Crystal record: CaCd5As4 (P-3m1)

This crystal was derived from CaMg5As4 (P-3m1; itself a constructed crystal) by replacing Mg by Cd.

How was it computed?
r2SCAN: meta-GGA DFT (our DFT code), gave the structure
PBEsol: plane-wave DFT (our DFT code), relaxed for itself
PET-MAD-S 1.6: machine-learned potential, relaxed for itself

Computing times, on virtual CPUs of a shared AMD EPYC server
Method | k-points | One run
r2SCAN (our DFT code) | 9×9×3 | 64 s on 1 CPU
r2SCAN (VASP) | 9×9×3 | not given
PBEsol (our DFT code) | 9×9×3 | 47 s on 1 CPU
MVS (VASP) | 9×9×3 | not given
LAK (VASP) | 9×9×3 | not given
HSE06 (our DFT code) | 9×9×3 | 48 s on 12 CPUs
PET-MAD-S 1.6 | n/a | 1.4 s on 1 CPU
One run is the wall time to compute the 10-atom cell from scratch, at fixed geometry with those k-points, plus any analysis of its bands, orbitals and charges, which differs between methods.

The density of states is a broadened average over interpolated bands, and can be 20% or more from the value at the Fermi level itself.

Where are the atoms?
data_CaCd5As4
_symmetry_space_group_name_H-M 'P-3m1'
_symmetry_Int_Tables_number 164
_cell_length_a 4.378
_cell_length_b 4.378
_cell_length_c 14.291
_cell_angle_alpha 90
_cell_angle_beta 90
_cell_angle_gamma 120
loop_
_atom_site_label
_atom_site_fract_x
_atom_site_fract_y
_atom_site_fract_z
Cd1 0 0 0.5
Cd2 0.3333 0.6667 0.1881
Cd3 0.6667 0.3333 0.3191
Ca1 0 0 0
As1 0.3333 0.6667 0.3894
As2 0.6667 0.3333 0.1198

What is known of its stability?
At 0 K, PBEsol finds no imaginary vibration at the zone centre, though PET-MAD-S 1.6 finds almost no stiffness against one strain.

What does the calculation predict?
Property | r2SCAN | PBEsol | PET-MAD-S 1.6
Formation energy (eV/atom) | −0.431 | −0.296 | −0.429
Volume per atom (Å³) | 23.72 | 22.97 | 23.71
Bulk modulus (GPa) | n/a | 58 | n/a
Density of states at E_F (states/eV per atom) | 0.09 | 0.16 | n/a
Shear modulus (GPa) | n/a | 9 | n/a

It has no band gap in r2SCAN, and the states at the Fermi level are mainly As p and Cd s. MVS in the program VASP disagrees on the band gap, giving 0.64 eV.